Trigonal Zn3InAlTe6 from first principles

Zn3InAlTe6 was derived from Zn3InAlSe6 (R3; itself a constructed crystal) by replacing Se by Te.

Structure relaxed by HSE06 in the program VASP. Also run on that structure: G0W0@HSE06 (VASP). Relaxed separately: r2SCAN (VASP).

Computing times, on virtual CPUs of a shared Intel Xeon server
Method | k-points | One run
HSE06 (VASP) | 3×3×3 | not given
r2SCAN (VASP) | 5×5×5 | not given
mBJ (VASP) | 5×5×5 | not given
TASK (GPAW) | 5×5×5 | 8.4 min on 4 CPUs
r2SCANh (VASP) | 3×3×3 | not given
G0W0@HSE06 (VASP) | 2×2×2 | not given
evGW0@PBEsol (VASP) | 2×2×2 | not given
One run is the wall time to compute the 11-atom cell from scratch, at fixed geometry with those k-points, plus any analysis of its bands, orbitals and charges, which differs between methods. Semilocal runs correct the energies, forces and stresses of HSE06 (VASP) for a coarse k-mesh, and a single run's time leaves them out.

The G0W0@HSE06 gap is rough, as its basis and k-mesh aren't fully converged. Spin-orbit coupling is left out of the properties listed below, though the crystal holds Te. The HSE06 k-mesh is coarse, which can put its gap about 0.05 eV off.

The crystal is trigonal (R3). Its primitive cell in POSCAR format:
Zn3InAlTe6
1.0
-3.7541 -2.1674 -7.0942
0 4.3349 -7.0942
3.7541 -2.1674 -7.0942
Al Zn Te In
1 3 6 1
Direct
0.8351 0.8351 0.8351
0.3124 0.694 0.9928
0.694 0.9928 0.3124
0.9928 0.3124 0.694
0.709 0.709 0.709
0.3674 0.3674 0.3674
0.0535 0.0535 0.0535
0.899 0.1925 0.5322
0.1925 0.5322 0.899
0.5322 0.899 0.1925
0.4992 0.4992 0.4992

Property | HSE06 | G0W0@HSE06 | r2SCAN
Band gap (eV) | 1.93 | 2.34 | 1.57
Formation energy (eV/atom) | −0.557 | n/a | −0.532
Volume per atom (Å³) | 31.49 | n/a | 31.30
Harmonic-mean electron mass (m_e) | 0.197 | n/a | 0.222
Harmonic-mean hole mass (m_e) | 0.39 | n/a | 0.39

In HSE06 the gap is direct; the valence edge is mainly Te p; the conduction edge is mainly Te p, Te s and In s. The self-consistent evGW0@PBEsol in the program VASP gives a band gap of 2.10 eV. PBEsol in the program VASP disagrees on the formation energy, giving −0.359 eV/atom.

At 0 K, the machine-learned potential PET-OMat-S finds no imaginary vibration at the zone centre.